Relaxed point defects in Ag2ZnSnS2Se2 (P1)

Each is one defect in a periodic cell, named by the atoms that it adds and removes. Nearby atoms may have rearranged, and its site needn't be the most stable one. Unless it was free, the lattice is the bulk crystal's, which may come from another functional.

Ag in place of one Se atom (Ag13S12Se11Sn6Zn6, charge -2, atomic moments summing to 0.7 μB), loosely relaxed in r2SCAN+rVV10:
48
Lattice="8.864 2.9869 5.4979 8.896 -2.962 -5.5629 0.0168 11.8228 0.041" pbc="T T T"
Se 7.398 7.673 -4.348
S 10.298 -1.742 -4.186
S 10.662 4.369 -4.103
Se 7.336 1.546 -4.018
Ag 8.788 5.78 -3.065
Ag 8.818 -0.283 -2.789
Zn 11.673 8.818 -2.791
Zn 5.94 2.974 -2.661
Zn 12.088 3.13 -2.655
Zn 5.96 8.916 -2.749
Se 10.437 1.598 -1.598
Se 4.443 7.431 -1.506
S 7.433 4.33 -1.444
Se 10.245 7.398 -1.42
S 13.099 10.143 -1.4
Se 4.349 1.72 -1.333
S 7.28 10.186 -1.269
S 13.288 4.38 -1.152
Sn 14.961 2.797 -0.053
Sn 8.975 3.031 -0.079
Ag 6.196 6.098 -0.117
Sn 14.796 8.961 -0.06
Ag 5.957 0.17 0.039
Ag 12.116 0.273 -0.034
Sn 2.979 8.874 0.015
Ag 0.085 5.98 0.069
Ag 12.033 6.204 0.071
Sn 8.823 8.884 0.1
Sn 2.775 3.164 0.324
S 7.74 1.48 1.357
Se 10.453 4.484 1.373
Se 10.363 10.493 1.359
S 7.668 7.303 1.538
S 13.621 7.511 1.497
Se 4.384 10.37 1.529
S 13.471 1.571 1.575
Se 4.805 4.703 1.688
Ag 5.52 2.118 2.235
Ag 11.703 8.637 2.676
Ag 5.885 8.506 2.805
Zn 9.002 11.895 2.827
Zn 8.984 5.729 2.91
Ag 11.784 2.805 2.96
Ag 6.837 4.437 3.201
Se 7.376 10.485 4.004
S 10.165 7.305 4.055
S 10.212 13.205 4.305
Ag 8.727 3.72 4.919

Ag in place of one Zn atom (Ag13S12Se12Sn6Zn5, charge -1), relaxed in r2SCAN+rVV10:
48
Lattice="8.864 2.9869 5.4979 8.896 -2.962 -5.5629 0.0168 11.8228 0.041" pbc="T T T"
S 10.444 4.544 -4.206
S 10.575 -1.475 -4.131
Se 7.433 1.543 -4.086
Se 7.342 7.508 -4.12
Ag 8.81 -0.288 -2.77
Zn 5.984 2.997 -2.765
Ag 11.838 3.043 -2.79
Ag 8.801 5.762 -2.785
Zn 11.863 8.925 -2.771
Zn 5.915 8.925 -2.737
Se 4.446 1.524 -1.568
Se 4.411 7.498 -1.466
Se 10.369 7.486 -1.474
Se 10.287 1.449 -1.437
S 7.354 4.267 -1.398
S 13.22 10.183 -1.351
S 13.314 4.389 -1.3
S 7.301 10.158 -1.329
Ag 6.104 6.024 -0.054
Ag 0.153 0.13 -0.024
Ag 6.058 0.121 -0.029
Ag 12 0.11 0.006
Sn 2.999 2.94 -0.026
Sn 8.844 2.919 -0.025
Sn 14.815 3.056 -0.025
Ag 0.16 5.986 -0.043
Ag 12.022 6.08 0.032
Sn 2.879 8.928 -0.01
Sn 8.865 8.884 0.019
Sn 14.793 8.912 -0.011
Se 4.449 4.457 1.319
Se 10.248 4.542 1.338
S 13.537 1.527 1.386
S 7.581 7.396 1.445
Se 4.362 10.424 1.422
S 7.533 1.493 1.456
S 13.548 7.451 1.476
Se 10.285 10.415 1.46
Ag 11.755 2.802 2.595
Ag 5.861 8.678 2.749
Ag 5.79 2.744 2.756
Zn 8.864 5.954 2.757
Ag 11.758 8.659 2.778
Zn 8.88 11.928 2.781
Se 7.339 4.544 4.026
Se 7.367 10.479 4.031
S 10.267 7.196 4.133
S 10.273 13.252 4.078

Ag in place of one Sn atom (Ag13S12Se12Sn5Zn6, charge -3), relaxed in r2SCAN+rVV10:
48
Lattice="8.864 2.9869 5.4979 8.896 -2.962 -5.5629 0.0168 11.8228 0.041" pbc="T T T"
Se 7.423 1.569 -4.158
Se 7.348 7.478 -4.151
S 10.595 4.472 -4.067
S 10.486 -1.532 -3.982
Ag 8.797 -0.233 -2.766
Zn 12.002 3.03 -2.815
Ag 8.803 5.735 -2.799
Zn 5.921 2.86 -2.706
Zn 5.937 8.916 -2.749
Zn 11.732 8.884 -2.749
Se 10.333 1.652 -1.557
Se 4.43 1.555 -1.474
Se 4.413 7.467 -1.519
S 7.323 4.265 -1.417
Se 10.385 7.357 -1.362
S 13.239 10.13 -1.407
S 13.277 4.327 -1.325
S 7.279 10.158 -1.319
Ag 12.025 0.175 -0.186
Ag 6.088 0.192 -0.1
Ag 0.254 0.128 0.019
Ag 2.766 2.957 0
Sn 8.846 3 -0.006
Sn 14.848 2.99 -0.034
Ag 5.969 5.899 0.032
Ag 0.288 6.012 -0.044
Sn 2.96 8.887 0.012
Sn 8.856 8.869 -0.007
Sn 14.774 8.88 -0.023
Ag 12.011 5.927 0.175
S 7.477 7.41 1.347
Se 10.288 10.51 1.309
S 13.515 1.489 1.353
Se 4.328 4.513 1.423
Se 4.354 10.45 1.429
S 7.554 1.523 1.46
Se 10.201 4.505 1.499
S 13.571 7.41 1.466
Ag 11.735 8.673 2.63
Ag 5.759 2.836 2.744
Ag 5.83 8.707 2.747
Ag 11.848 2.818 2.753
Zn 8.814 6.145 2.78
Zn 8.888 11.907 2.754
Se 7.413 4.54 4.033
S 10.223 7.34 4.001
Se 7.413 10.454 4.056
S 10.295 13.164 4.124

Ag in place of one Sn atom (Ag13S12Se12Sn5Zn6, charge -2, atomic moments summing to 0.8 μB), relaxed in r2SCAN+rVV10:
48
Lattice="8.864 2.9869 5.4979 8.896 -2.962 -5.5629 0.0168 11.8228 0.041" pbc="T T T"
Se 7.397 1.565 -4.133
S 10.575 4.475 -4.064
Se 7.354 7.475 -4.145
S 10.542 -1.534 -4.024
Ag 8.83 -0.251 -2.815
Zn 11.956 3.038 -2.793
Ag 8.789 5.731 -2.781
Zn 5.901 2.897 -2.692
Zn 5.941 8.91 -2.744
Zn 11.773 8.885 -2.745
Se 4.407 1.547 -1.475
Se 10.325 1.635 -1.547
Se 4.43 7.464 -1.488
S 7.304 4.277 -1.391
Se 10.386 7.38 -1.389
S 13.266 10.145 -1.418
S 7.313 10.176 -1.356
S 13.272 4.323 -1.34
Ag 12.029 0.157 -0.182
Ag 6.056 0.148 -0.099
Ag 0.246 0.11 0.027
Ag 2.757 2.968 -0.032
Sn 8.838 2.993 -0.006
Sn 14.829 2.994 -0.029
Ag 0.259 6.011 -0.009
Sn 2.946 8.884 0.012
Sn 8.86 8.872 -0.013
Sn 14.78 8.876 -0.022
Ag 5.95 5.901 0.078
Ag 12.017 5.95 0.14
Se 10.278 10.514 1.308
S 7.533 1.514 1.442
S 13.515 1.477 1.354
Se 4.285 4.496 1.446
S 7.511 7.401 1.364
Se 4.362 10.434 1.427
Se 10.235 4.496 1.479
S 13.55 7.425 1.472
Ag 11.724 8.722 2.632
Ag 11.851 2.791 2.741
Ag 5.839 8.693 2.74
Ag 5.795 2.871 2.753
Zn 8.878 6.128 2.762
Zn 8.866 11.904 2.75
Se 7.431 4.568 4.031
S 10.245 7.371 4.027
Se 7.405 10.439 4.056
S 10.283 13.158 4.117

Zn in place of one S atom (Ag12S11Se12Sn6Zn7, charge +2), loosely relaxed in r2SCAN+rVV10:
48
Lattice="8.864 2.9869 5.4979 8.896 -2.962 -5.5629 0.0168 11.8228 0.041" pbc="T T T"
Se 7.36 7.509 -4.174
S 10.571 -1.472 -4.129
Se 7.422 1.51 -4.1
S 10.457 4.67 -4.05
Zn 11.35 2.754 -3.399
Ag 8.796 -0.317 -2.892
Zn 5.98 2.909 -2.762
Ag 8.594 5.771 -2.705
Zn 11.841 8.948 -2.743
Zn 6.003 8.847 -2.641
Se 4.436 1.476 -1.556
Se 10.316 7.465 -1.557
Se 4.419 7.41 -1.474
S 13.307 10.143 -1.429
Se 10.576 1.758 -1.321
S 7.199 4.29 -1.344
S 7.361 10.194 -1.332
Ag 0.143 0.171 -0.066
Sn 14.605 3.202 -0.086
Zn 12.013 3.427 -0.081
Sn 2.933 8.903 -0.074
Ag 6.019 0.038 -0.002
Sn 2.999 2.887 -0.043
Sn 8.664 2.964 -0.009
Sn 8.915 8.896 -0.008
Sn 14.842 8.875 -0.042
Ag 0.292 5.969 0.142
Ag 5.971 6.016 0.086
Ag 12.213 11.773 0.117
Ag 11.743 6.322 0.231
S 7.523 1.437 1.446
S 13.657 1.442 1.449
Se 10.228 4.475 1.406
S 7.648 7.334 1.396
S 13.612 7.339 1.392
Se 4.284 10.428 1.425
Se 10.327 10.446 1.414
Se 4.328 4.463 1.473
Ag 6.215 9.086 2.309
Ag 11.836 2.672 2.547
Ag 11.841 8.631 2.58
Ag 5.935 2.789 2.835
Zn 8.922 11.899 2.798
Zn 8.826 6.157 2.978
Se 7.31 4.67 4.08
Se 7.512 10.407 4.117
S 10.279 13.244 4.106
S 10.386 7.318 4.155

Zn in place of one S atom (Ag12S11Se12Sn6Zn7, charge -2), loosely relaxed in r2SCAN+rVV10:
48
Lattice="8.864 2.9869 5.4979 8.896 -2.962 -5.5629 0.0168 11.8228 0.041" pbc="T T T"
Ag 9.587 9.019 -4.992
Se 7.302 7.515 -4.273
Se 7.298 1.643 -4.236
S 10.603 4.464 -4.02
Zn 10.555 -0.95 -3.63
Zn 11.971 2.794 -3.091
Zn 11.38 8.683 -2.889
Zn 5.908 3.117 -2.773
Ag 8.699 5.807 -2.826
Zn 5.864 8.845 -2.823
Ag 8.157 0.044 -2.406
Se 10.652 0.915 -2.172
Se 4.503 1.57 -1.568
S 13.136 9.993 -1.574
S 13.187 4.081 -1.461
Se 4.442 7.4 -1.487
S 7.384 4.222 -1.449
Se 10.31 7.261 -1.245
S 7.135 10.029 -1.221
Ag 12.28 0.132 -0.24
Ag 6.442 6.136 -0.157
Sn 14.744 8.867 -0.152
Sn 9.014 2.707 -0.099
Sn 14.802 2.932 -0.053
Sn 2.93 3.036 -0.092
Ag 6.148 0.244 0.021
Ag 0.383 5.94 0.017
Sn 2.975 8.838 0.008
Ag 12.051 5.696 0.143
Sn 8.861 8.879 0.084
Se 4.674 4.609 1.122
Se 10.202 10.717 1.219
S 13.46 7.427 1.323
S 13.427 1.532 1.421
Se 4.285 10.475 1.434
Se 10.137 4.53 1.492
S 7.427 1.616 1.634
S 7.529 7.512 1.586
Ag 11.757 8.963 2.363
Ag 11.665 2.85 2.776
Zn 8.759 11.969 2.817
Ag 5.692 2.98 2.94
Zn 8.902 6.068 2.85
Ag 5.656 8.747 2.869
S 10.427 7.464 3.884
Se 7.451 10.348 4.104
Se 7.61 4.476 4.269
S 10.244 13.167 4.255

Zn in place of one Se atom (Ag12S12Se11Sn6Zn7, charge +2), relaxed in r2SCAN+rVV10:
48
Lattice="8.864 2.9869 5.4979 8.896 -2.962 -5.5629 0.0168 11.8228 0.041" pbc="T T T"
Se 7.349 1.539 -4.154
S 10.58 -1.449 -4.126
Se 7.326 7.495 -4.051
S 10.413 4.537 -4.024
Ag 8.751 -0.308 -2.885
Zn 5.76 2.869 -2.913
Zn 11.821 8.929 -2.755
Zn 5.894 8.909 -2.655
Ag 8.635 5.768 -2.581
Zn 11.55 3.491 -2.384
Se 4.243 1.422 -1.692
Se 10.326 1.585 -1.614
Se 10.323 7.509 -1.452
S 13.334 4.383 -1.394
Se 4.354 7.435 -1.385
S 13.238 10.215 -1.397
S 7.287 10.22 -1.324
S 7.141 4.098 -1.234
Ag 6.418 6.342 -0.269
Ag 5.929 0.225 -0.145
Ag 11.974 0.15 -0.119
Ag 0.068 0.195 0.02
Sn 14.749 2.958 -0.004
Ag 0.203 5.995 0.027
Ag 12.035 6.095 -0.026
Sn 14.774 8.926 0.02
Sn 8.879 8.987 0.033
Sn 3.097 2.938 0.053
Sn 8.946 2.905 0.056
Sn 2.892 8.937 0.088
Zn 5.579 3.663 0.452
S 7.527 1.429 1.382
S 13.482 1.447 1.392
Se 10.301 4.558 1.376
Se 4.364 10.489 1.428
Se 10.299 10.547 1.421
S 7.656 7.473 1.515
S 13.451 7.503 1.48
Ag 11.573 2.549 2.558
Ag 11.625 8.72 2.749
Ag 5.858 8.772 2.672
Zn 8.958 6.04 2.821
Ag 5.973 2.672 2.851
Zn 8.833 11.84 2.879
Se 7.322 4.59 3.948
Se 7.347 10.417 4.126
S 10.173 13.174 4.224
S 10.341 7.233 4.252

Zn in place of one Se atom (Ag12S12Se11Sn6Zn7, charge -2), relaxed in r2SCAN+rVV10:
48
Lattice="8.864 2.9869 5.4979 8.896 -2.962 -5.5629 0.0168 11.8228 0.041" pbc="T T T"
Ag 8.971 2.963 -5.498
Se 7.394 7.695 -4.374
S 10.386 -1.653 -4.304
S 10.678 4.309 -4.112
Se 7.307 1.493 -4.016
Ag 8.787 5.754 -3.114
Ag 8.799 -0.385 -2.858
Zn 11.679 8.881 -2.86
Zn 5.932 8.905 -2.763
Zn 5.955 2.949 -2.656
Zn 12.094 3.152 -2.578
Se 10.429 1.559 -1.651
Se 4.438 7.372 -1.517
Se 10.224 7.445 -1.507
Se 4.311 1.768 -1.353
S 7.446 4.327 -1.449
S 13.141 10.151 -1.435
S 7.251 10.17 -1.276
S 13.178 4.547 -1.116
Ag 12.133 0.276 -0.076
Sn 8.994 3 -0.115
Ag 6.125 6.017 -0.079
Sn 14.817 8.958 -0.081
Ag 5.906 0.207 -0.021
Sn 14.723 2.894 0.002
Sn 2.999 8.823 0.022
Ag 11.951 6.418 0.126
Sn 8.801 8.855 0.068
Sn 2.832 3.337 0.32
S 7.764 1.418 1.296
Se 10.492 4.464 1.291
Se 10.365 10.452 1.304
S 7.672 7.267 1.508
S 13.66 7.553 1.525
Se 4.384 10.357 1.51
S 13.363 1.568 1.647
Se 5.068 4.781 2.037
Ag 5.718 2.227 2.349
Ag 11.645 8.577 2.67
Ag 5.885 8.464 2.781
Zn 9.005 11.828 2.788
Zn 9.031 5.593 2.881
Ag 11.671 2.846 3.059
Zn 6.901 4.582 3.522
S 10.105 7.239 4.025
Se 7.374 10.444 3.998
S 10.193 13.098 4.317
Ag 8.846 3.654 4.801

Zn in place of one Se atom (Ag12S12Se11Sn6Zn7, charge -4), loosely relaxed in r2SCAN+rVV10:
48
Lattice="8.864 2.9869 5.4979 8.896 -2.962 -5.5629 0.0168 11.8228 0.041" pbc="T T T"
S 10.467 -1.67 -4.444
S 10.412 4.476 -4.182
Se 7.323 7.259 -4.131
Se 7.483 1.746 -3.746
Zn 12.079 3.172 -3.216
Ag 8.943 -0.309 -2.9
Zn 11.836 9.01 -2.945
Zn 5.939 3.214 -2.555
Ag 8.754 5.585 -2.534
Zn 6.007 8.602 -2.532
Se 11.106 1.188 -2.29
S 13.207 4.643 -1.752
Se 4.349 1.614 -1.626
S 13.366 10.199 -1.551
Se 10.469 7.477 -1.55
S 7.411 10.1 -1.389
Se 4.439 7.229 -1.208
S 6.996 4.559 -1.058
Sn 8.811 2.791 -0.391
Ag 6.134 0.264 -0.275
Ag 12.458 0.619 -0.275
Sn 14.738 8.769 -0.153
Ag 0.172 5.703 0
Sn 2.855 8.875 -0.037
Sn 8.993 8.869 -0.017
Ag 11.796 5.773 0.085
Sn 3.176 3.161 0.314
Ag 5.126 5.312 0.574
Sn 14.046 3.604 0.804
Se 4.354 10.526 1.174
Se 10.363 10.629 1.195
S 7.691 7.33 1.283
S 13.435 7.371 1.325
Se 10.067 4.382 1.436
S 7.432 1.526 1.463
S 13.535 1.19 1.769
Ag 5.991 8.776 2.37
Ag 11.722 8.828 2.588
Zn 8.756 11.842 2.622
Ag 11.687 2.712 2.653
Zn 8.941 6.026 2.842
Zn 5.495 5.597 3.011
Ag 6.428 3.027 3.208
Se 7.45 10.306 4.025
S 10.448 7.251 4.082
S 10.153 13.071 4.055
Se 7.328 5.12 4.527
Ag 8.716 2.953 5.255

Zn in place of one Se atom (Ag12S12Se11Sn6Zn7, charge +1, atomic moments summing to 0.7 μB), loosely relaxed in r2SCAN+rVV10:
48
Lattice="8.864 2.9869 5.4979 8.896 -2.962 -5.5629 0.0168 11.8228 0.041" pbc="T T T"
S 10.549 -1.493 -4.198
Se 7.373 1.532 -4.127
S 10.551 4.413 -4.101
Se 7.37 7.454 -4.118
Ag 8.806 -0.315 -2.868
Zn 5.877 2.944 -2.808
Ag 8.766 5.647 -2.76
Zn 11.799 8.929 -2.807
Zn 5.955 8.87 -2.715
Zn 11.803 3.229 -2.591
Se 4.331 1.529 -1.605
Se 10.346 1.572 -1.598
Se 10.323 7.465 -1.515
S 7.236 4.228 -1.362
Se 4.416 7.399 -1.434
S 7.299 10.191 -1.353
S 13.224 10.226 -1.446
S 13.281 4.386 -1.312
Ag 11.96 0.127 -0.083
Ag 5.974 0.162 -0.139
Ag 6.215 6.087 -0.077
Sn 8.861 2.971 -0.044
Sn 14.764 2.979 0.016
Ag 0.155 5.999 -0.029
Ag 11.952 6.093 0.031
Sn 2.938 8.89 0.032
Sn 8.864 8.91 -0.015
Sn 14.77 8.922 -0.04
Sn 3.095 3.022 0.079
S 7.557 1.452 1.344
S 13.497 1.441 1.399
Se 10.281 4.499 1.388
S 13.504 7.461 1.427
Se 4.367 10.444 1.42
Se 10.3 10.447 1.398
S 7.607 7.426 1.478
Zn 4.672 4.751 1.64
Ag 11.715 2.667 2.66
Ag 11.693 8.642 2.733
Ag 5.837 8.711 2.726
Ag 5.965 2.689 2.801
Zn 8.945 6.015 2.766
Zn 8.865 11.877 2.764
Se 7.308 4.587 3.948
Se 7.365 10.453 4.045
S 10.289 7.216 4.199
S 10.239 13.139 4.161
Ag 8.956 3.121 5.427

Zn in place of one Se atom (Ag12S12Se11Sn6Zn7, charge -1, atomic moments summing to 0.7 μB), loosely relaxed in r2SCAN+rVV10:
48
Lattice="8.864 2.9869 5.4979 8.896 -2.962 -5.5629 0.0168 11.8228 0.041" pbc="T T T"
Ag 8.958 2.999 -5.498
Se 7.393 7.711 -4.366
S 10.399 -1.608 -4.293
Se 7.299 1.475 -4.079
S 10.65 4.344 -4.128
Ag 8.784 5.771 -3.091
Ag 8.8 -0.327 -2.832
Zn 11.692 8.888 -2.833
Zn 5.997 2.983 -2.722
Zn 5.937 8.908 -2.739
Zn 12.037 3.158 -2.623
Se 10.417 1.568 -1.629
Se 4.454 7.394 -1.476
Se 10.235 7.451 -1.5
Se 4.399 1.686 -1.411
S 7.428 4.345 -1.442
S 13.12 10.175 -1.395
S 7.283 10.175 -1.273
S 13.184 4.486 -1.165
Sn 8.994 3.034 -0.113
Sn 14.81 8.97 -0.067
Ag 5.968 0.172 0.037
Ag 12.081 0.276 -0.025
Sn 14.72 2.831 -0.04
Ag 6.178 6.063 -0.033
Sn 2.992 8.859 0.024
Ag 11.986 6.35 0.076
Sn 8.825 8.868 0.082
Sn 2.933 3.135 0.197
S 7.781 1.45 1.314
Se 10.484 4.496 1.313
Se 10.366 10.444 1.367
S 13.636 7.547 1.51
Se 4.383 10.382 1.522
S 7.698 7.3 1.574
S 13.377 1.562 1.651
Se 4.862 4.664 1.864
Ag 5.736 2.141 2.408
Ag 11.674 8.597 2.726
Ag 5.876 8.499 2.806
Zn 9.007 11.858 2.817
Zn 9.009 5.649 2.878
Ag 11.667 2.819 3.002
Zn 6.835 4.54 3.359
Se 7.367 10.47 4
S 10.18 7.219 4.123
S 10.185 13.149 4.335
Ag 8.749 3.674 4.824

Zn in place of one Se atom (Ag12S12Se11Sn6Zn7, charge -3, atomic moments summing to 0.7 μB), loosely relaxed in r2SCAN+rVV10:
48
Lattice="8.864 2.9869 5.4979 8.896 -2.962 -5.5629 0.0168 11.8228 0.041" pbc="T T T"
S 10.531 -1.733 -4.442
S 10.429 4.552 -4.128
Se 7.327 7.345 -4.115
Se 7.457 1.685 -3.813
Zn 12.065 3.211 -3.239
Ag 8.879 -0.437 -3.018
Zn 11.862 8.957 -2.915
Zn 5.943 8.764 -2.642
Se 11.098 1.134 -2.534
Zn 6.022 3.211 -2.528
Ag 8.667 5.632 -2.549
Se 4.351 1.645 -1.625
S 13.224 4.426 -1.568
Se 10.437 7.468 -1.555
S 13.405 10.184 -1.57
S 7.369 10.134 -1.392
Se 4.421 7.335 -1.311
S 7.05 4.538 -0.999
Ag 12.292 0.446 -0.402
Sn 8.932 2.852 -0.38
Ag 6.08 0.278 -0.249
Sn 14.791 8.81 -0.124
Ag 0.185 5.842 0.041
Sn 2.873 8.916 -0.023
Sn 8.939 8.855 -0.032
Ag 11.859 5.954 0.104
Sn 3.179 3.196 0.438
Ag 5.134 5.472 0.487
Sn 13.869 3.796 1.043
Se 10.399 10.558 1.174
S 7.7 7.337 1.35
Se 4.414 10.462 1.267
S 7.549 1.48 1.381
Se 10.157 4.445 1.426
S 13.515 7.416 1.382
S 13.458 1.287 1.546
Ag 5.915 8.654 2.523
Ag 11.691 8.745 2.641
Zn 8.816 11.783 2.603
Ag 11.596 2.649 2.685
Zn 8.989 6.007 2.871
Zn 5.466 5.503 2.978
Ag 6.519 2.868 3.134
Se 7.435 10.313 4.011
S 10.119 13.048 4.098
S 10.43 7.245 4.207
Se 7.308 5.027 4.398
Ag 8.734 3.003 5.269

Zn in place of one Ag atom (Ag11S12Se12Sn6Zn7, charge +1), loosely relaxed in r2SCAN+rVV10:
48
Lattice="8.864 2.9869 5.4979 8.896 -2.962 -5.5629 0.0168 11.8228 0.041" pbc="T T T"
Se 7.329 1.536 -4.182
S 10.532 -1.458 -4.123
S 10.589 4.393 -4.085
Se 7.381 7.475 -4.069
Ag 8.76 -0.219 -2.82
Zn 5.925 3.04 -2.832
Ag 8.882 5.709 -2.779
Zn 11.888 8.979 -2.794
Zn 11.843 2.973 -2.734
Zn 5.93 8.904 -2.701
Se 10.291 1.546 -1.487
Se 4.457 1.556 -1.542
Se 4.426 7.438 -1.451
Se 10.395 7.542 -1.499
S 13.409 10.316 -1.518
S 7.302 4.304 -1.422
S 13.227 4.27 -1.407
S 7.306 10.195 -1.338
Ag 12.002 0.071 -0.087
Ag 0.153 0.094 -0.006
Ag 6.075 0.132 -0.006
Sn 2.935 2.917 -0.041
Sn 8.818 3.028 -0.031
Sn 14.726 2.958 -0.029
Ag 0.173 6.021 0.002
Ag 6.079 6.011 0.017
Ag 12.008 6.041 -0.045
Sn 2.944 8.871 0.035
Sn 8.863 8.904 0.007
Sn 14.846 8.929 -0.016
S 13.475 1.458 1.406
Se 10.303 4.518 1.381
S 13.483 7.486 1.387
Se 4.377 10.436 1.436
Se 10.263 10.495 1.408
S 7.462 1.607 1.51
Se 4.407 4.412 1.462
S 7.588 7.411 1.454
Ag 11.753 2.746 2.713
Zn 5.876 2.881 2.737
Zn 8.882 5.966 2.721
Ag 5.827 8.66 2.747
Ag 11.706 8.701 2.735
Zn 8.844 11.929 2.805
Se 7.327 4.487 4.002
Se 7.371 10.441 4.036
S 10.25 7.226 4.142
S 10.269 13.163 4.167

Zn in place of one Sn atom (Ag12S12Se12Sn5Zn7, charge -2), relaxed in r2SCAN+rVV10:
48
Lattice="8.864 2.9869 5.4979 8.896 -2.962 -5.5629 0.0168 11.8228 0.041" pbc="T T T"
S 10.603 -1.416 -4.151
Se 7.345 1.553 -4.114
S 10.571 4.446 -4.088
Se 7.351 7.482 -4.139
Ag 8.841 -0.265 -2.85
Zn 11.933 2.97 -2.844
Ag 8.814 5.722 -2.799
Zn 11.796 8.98 -2.825
Zn 5.875 2.929 -2.692
Zn 5.945 8.935 -2.742
Se 10.333 1.596 -1.54
Se 4.441 7.475 -1.488
Se 10.374 7.474 -1.474
Se 4.354 1.643 -1.415
S 7.324 4.275 -1.404
S 13.239 4.28 -1.385
S 13.254 10.175 -1.403
S 7.31 10.204 -1.338
Ag 11.994 0.132 -0.094
Ag 6.015 0.193 -0.079
Ag 0.21 0.176 0.013
Zn 2.869 2.978 0
Sn 8.855 2.991 -0.019
Sn 14.802 2.988 -0.038
Ag 0.22 5.955 -0.014
Ag 11.997 6.005 0.023
Sn 2.95 8.88 0.021
Sn 8.854 8.885 -0.004
Sn 14.775 8.891 -0.021
Ag 6.005 5.931 0.064
Se 4.271 4.462 1.334
S 7.571 1.507 1.434
S 13.491 1.509 1.392
Se 10.262 4.518 1.433
S 7.571 7.385 1.41
S 13.523 7.42 1.442
Se 4.37 10.423 1.446
Se 10.3 10.439 1.399
Ag 5.758 2.816 2.669
Ag 11.819 2.833 2.797
Zn 8.909 6.063 2.824
Ag 11.733 8.629 2.767
Ag 5.853 8.658 2.753
Zn 8.892 11.907 2.768
Se 7.364 4.538 4.007
Se 7.402 10.448 4.061
S 10.3 7.21 4.173
S 10.278 13.171 4.155

Zn in place of one Sn atom (Ag12S12Se12Sn5Zn7, charge -1, atomic moments summing to 0.8 μB), relaxed in r2SCAN+rVV10:
48
Lattice="8.864 2.9869 5.4979 8.896 -2.962 -5.5629 0.0168 11.8228 0.041" pbc="T T T"
S 10.594 -1.409 -4.157
Se 7.341 1.553 -4.111
S 10.556 4.437 -4.082
Se 7.355 7.482 -4.137
Ag 8.831 -0.267 -2.859
Zn 11.923 2.977 -2.831
Ag 8.808 5.729 -2.795
Zn 11.8 8.999 -2.813
Zn 5.888 2.94 -2.685
Zn 5.948 8.925 -2.734
Se 10.337 1.579 -1.541
Se 4.448 7.45 -1.46
Se 10.383 7.476 -1.483
Se 4.364 1.639 -1.4
S 7.328 4.284 -1.386
S 13.244 4.286 -1.394
S 13.277 10.194 -1.418
S 7.32 10.206 -1.344
Ag 5.99 0.143 -0.067
Ag 11.998 0.121 -0.092
Ag 0.214 0.161 0.012
Zn 2.864 2.975 -0.015
Sn 8.868 2.987 -0.018
Sn 14.788 2.985 -0.029
Ag 0.216 5.941 -0.008
Ag 11.998 6.008 0.017
Sn 2.927 8.873 0.02
Sn 8.867 8.886 -0.009
Sn 14.779 8.886 -0.021
Ag 5.992 5.918 0.08
Se 4.261 4.447 1.343
S 7.554 1.498 1.411
S 13.484 1.499 1.404
Se 10.27 4.525 1.433
S 7.569 7.389 1.403
S 13.517 7.42 1.449
Se 4.353 10.426 1.446
Se 10.299 10.448 1.396
Ag 5.793 2.841 2.672
Ag 5.852 8.672 2.741
Ag 11.726 8.656 2.745
Ag 11.823 2.858 2.785
Zn 8.91 6.069 2.815
Zn 8.88 11.906 2.765
Se 7.379 4.548 4.019
Se 7.408 10.435 4.061
S 10.281 13.177 4.135
S 10.31 7.223 4.159

Sn in place of one S atom (Ag12S11Se12Sn7Zn6, charge -2), loosely relaxed in r2SCAN+rVV10:
48
Lattice="8.864 2.9869 5.4979 8.896 -2.962 -5.5629 0.0168 11.8228 0.041" pbc="T T T"
Se 7.248 1.678 -4.345
S 10.613 4.448 -4.018
Se 7.446 7.478 -4.02
Sn 10.383 -1.373 -3.782
Zn 11.902 2.721 -3.028
Ag 7.978 -0.29 -2.876
Zn 5.9 8.88 -2.754
Zn 5.98 3.084 -2.735
Ag 8.873 5.696 -2.64
Zn 11.931 8.852 -2.515
Se 10.409 0.898 -2.254
Se 4.522 1.529 -1.596
S 13.048 4.144 -1.469
Se 4.393 7.484 -1.443
S 7.4 4.202 -1.344
S 13.381 10.151 -1.261
Se 10.425 7.37 -1.239
S 7.108 10.076 -1.123
Ag 11.995 0.314 -0.28
Sn 9.222 2.794 -0.18
Ag 6.382 6.193 -0.167
Sn 2.999 2.956 -0.077
Sn 14.698 2.986 -0.124
Ag 17.659 0.417 -0.049
Ag 0.348 6.057 -0.038
Ag 6.12 0.323 0.083
Sn 2.947 8.933 0.089
Sn 8.903 8.928 0.068
Sn 14.92 8.873 0.069
Ag 12.061 5.789 0.209
Se 4.602 4.61 1.099
Se 10.299 10.644 1.322
S 13.46 1.473 1.363
S 13.514 7.44 1.435
S 7.668 1.61 1.5
Se 4.402 10.463 1.502
Se 10.227 4.528 1.578
S 7.604 7.518 1.555
Ag 11.756 8.849 2.544
Ag 5.649 2.681 2.552
Ag 11.725 2.722 2.742
Zn 8.929 6.079 2.845
Zn 8.871 11.981 2.843
Ag 5.709 8.633 2.858
Se 7.21 4.602 3.84
S 10.396 7.387 4.029
Se 7.428 10.408 4.064
S 10.212 13.254 4.323
